Relaxed structures: R-3m PtCoO2(0001) on I4/mmm In(110)

5 cells of PtCoO2(0001) on 3 of In(110), with [10-10] along [001]; the film is strained by −0.3% and −3.2% in the plane and +0.9% along its normal. The learned potential PET-MAD placed the film on the substrate, for up to three pairs of terminations. DFT then relaxed up to 6 Å on each side of the interface, with the rest of the substrate held and the rest of the film rigid, and the same atoms of each slab alone.

The interface (10 Co, 15 In, 20 O and 10 Pt atoms), relaxed in r2SCAN+rVV10:
55
Lattice="-3.3536 3.3224 0 -3.2605 -6.6448 0 0 0 35.84" pbc="T T F"
In -3.29 -3.324 7.122
In -3.321 -0.001 7.122
In -3.352 3.321 7.122
In -4.967 -1.667 9.458
In -1.645 -1.667 9.458
In -1.676 1.656 9.458
In -3.291 -3.322 11.793
In -3.322 0 11.793
In 0 0 11.793
In -4.939 -1.61 14.048
In -1.63 -1.642 14.036
In -1.683 1.646 14.061
In -4.92 -3.282 16.552
In -1.797 -3.231 16.593
In -1.429 -0.048 16.598
Pt -3.565 -3.632 18.759
Pt -6.286 -2.984 18.761
Pt -1.618 -1.646 18.756
Pt -4.279 -0.998 18.767
Pt -2.314 1.024 18.772
O -3.587 -3.651 20.921
O -6.262 -2.98 20.923
O -1.618 -1.652 20.934
O -4.273 -0.995 20.936
O -2.316 1.013 20.94
Co -4.032 -5.186 21.901
Co -2.053 -3.196 21.901
Co -4.718 -2.531 21.898
Co -2.745 -0.537 21.907
Co -3.438 2.125 21.907
O -2.493 -4.738 22.894
O -5.159 -4.069 22.896
O -3.184 -2.08 22.896
O -1.212 -0.077 22.9
O -3.876 0.582 22.899
Pt -2.493 -4.733 24.899
Pt -5.157 -4.069 24.899
Pt -3.182 -2.075 24.899
Pt -1.207 -0.082 24.899
Pt -3.871 0.582 24.899
O -2.488 -4.73 26.867
O -5.152 -4.066 26.867
O -3.177 -2.072 26.867
O -1.202 -0.079 26.867
O -3.866 0.586 26.867
Co -3.618 -3.61 27.89
Co -6.282 -2.946 27.89
Co -1.643 -1.617 27.89
Co -4.307 -0.952 27.89
Co -2.332 1.041 27.89
O -4.054 -5.153 28.782
O -2.079 -3.16 28.782
O -4.743 -2.495 28.782
O -2.768 -0.502 28.782
O -3.458 2.156 28.782

The strained slab of R-3m PtCoO2(0001) alone (10 Co, 20 O and 10 Pt atoms), relaxed in r2SCAN+rVV10:
40
Lattice="-3.3536 3.3224 0 -3.2605 -6.6448 0 0 0 23.04" pbc="T T F"
Pt -3.605 -3.624 6.579
Pt -6.269 -2.959 6.579
Pt -1.63 -1.63 6.579
Pt -4.294 -0.966 6.579
Pt -2.319 1.028 6.579
O -3.591 -3.644 8.633
O -6.255 -2.98 8.633
O -1.616 -1.651 8.633
O -4.28 -0.986 8.633
O -2.306 1.007 8.633
Co -4.03 -5.184 9.618
Co -2.055 -3.191 9.618
Co -4.72 -2.526 9.618
Co -2.745 -0.533 9.618
Co -3.434 2.125 9.618
O -2.494 -4.731 10.613
O -5.158 -4.067 10.613
O -3.184 -2.074 10.613
O -1.209 -0.08 10.613
O -3.873 0.584 10.613
Pt -2.491 -4.731 12.621
Pt -5.155 -4.067 12.621
Pt -3.18 -2.074 12.621
Pt -1.206 -0.08 12.621
Pt -3.87 0.584 12.621
O -2.486 -4.728 14.59
O -5.15 -4.064 14.59
O -3.175 -2.07 14.59
O -1.201 -0.077 14.59
O -3.865 0.588 14.59
Co -3.616 -3.609 15.613
Co -6.28 -2.944 15.613
Co -1.641 -1.615 15.613
Co -4.305 -0.951 15.613
Co -2.33 1.043 15.613
O -4.053 -5.151 16.505
O -2.078 -3.158 16.505
O -4.742 -2.493 16.505
O -2.767 -0.5 16.505
O -3.456 2.158 16.505

The interface (10 Co, 15 In, 20 O and 10 Pt atoms), relaxed in r2SCAN+rVV10:
55
Lattice="-3.3536 3.3224 0 -3.2605 -6.6448 0 0 0 34.56" pbc="T T F"
In -3.29 -3.324 6.651
In -3.321 -0.001 6.651
In -3.352 3.321 6.651
In -4.967 -1.667 8.986
In -1.645 -1.667 8.986
In -1.676 1.656 8.986
In -3.291 -3.322 11.321
In -3.322 0 11.321
In 0 0 11.321
In -4.987 -4.926 13.664
In -4.915 -1.569 13.658
In -1.663 -1.559 13.867
In -3.254 -6.529 15.976
In -3.312 -3.286 15.966
In -3.389 0.11 16.26
O -3.127 -4.077 18.023
O -5.809 -3.434 18.019
O -1.125 -2.131 18.005
O -3.797 -1.417 17.987
O -1.864 0.533 17.984
Co -3.577 -5.633 19.021
Co -4.26 -2.968 19.021
Co -2.269 -0.997 19.018
Co -4.94 -0.323 19.029
Co -2.967 1.668 19.027
O -4.695 -4.508 20.003
O -2.721 -2.529 20.005
O -5.397 -1.862 20.004
O -0.741 -0.531 20.004
O -3.397 0.121 20.006
Pt -4.693 -4.521 22.003
Pt -2.719 -2.532 22.003
Pt -5.387 -1.867 22.003
Pt -0.743 -0.538 22.003
Pt -3.404 0.123 22.003
O -4.69 -4.529 24
O -2.715 -2.536 24
O -5.379 -1.871 24
O -0.74 -0.542 24
O -3.405 0.122 24
Co -3.155 -4.075 24.989
Co -5.819 -3.411 24.989
Co -1.18 -2.082 24.989
Co -3.844 -1.418 24.989
Co -1.869 0.576 24.989
O -3.594 -5.615 25.944
O -4.283 -2.958 25.944
O -2.308 -0.964 25.944
O -4.972 -0.3 25.944
O -2.997 1.694 25.944
Pt -3.589 -5.59 28.088
Pt -4.278 -2.932 28.088
Pt -2.303 -0.938 28.088
Pt -4.967 -0.274 28.088
Pt -2.993 1.72 28.088

The strained slab of R-3m PtCoO2(0001) alone (10 Co, 20 O and 10 Pt atoms), relaxed in r2SCAN+rVV10:
40
Lattice="-3.3536 3.3224 0 -3.2605 -6.6448 0 0 0 23.04" pbc="T T F"
O -3.141 -4.085 6.495
O -5.806 -3.42 6.495
O -1.167 -2.091 6.495
O -3.831 -1.427 6.495
O -1.856 0.567 6.495
Co -3.577 -5.627 7.401
Co -4.267 -2.969 7.401
Co -2.292 -0.976 7.401
Co -4.956 -0.311 7.401
Co -2.981 1.682 7.401
O -4.707 -4.508 8.43
O -2.732 -2.515 8.43
O -5.397 -1.85 8.43
O -0.757 -0.521 8.43
O -3.422 0.143 8.43
Pt -4.705 -4.512 10.412
Pt -2.73 -2.519 10.412
Pt -5.394 -1.854 10.412
Pt -0.755 -0.525 10.412
Pt -3.419 0.139 10.412
O -4.704 -4.514 12.418
O -2.729 -2.52 12.418
O -5.393 -1.856 12.418
O -0.754 -0.527 12.418
O -3.418 0.138 12.418
Co -3.169 -4.06 13.407
Co -5.833 -3.396 13.407
Co -1.194 -2.067 13.407
Co -3.858 -1.402 13.407
Co -1.883 0.591 13.407
O -3.607 -5.6 14.362
O -4.297 -2.942 14.362
O -2.322 -0.949 14.362
O -4.986 -0.284 14.362
O -3.011 1.709 14.362
Pt -3.602 -5.574 16.507
Pt -4.292 -2.916 16.507
Pt -2.317 -0.923 16.507
Pt -4.981 -0.258 16.507
Pt -3.006 1.735 16.507
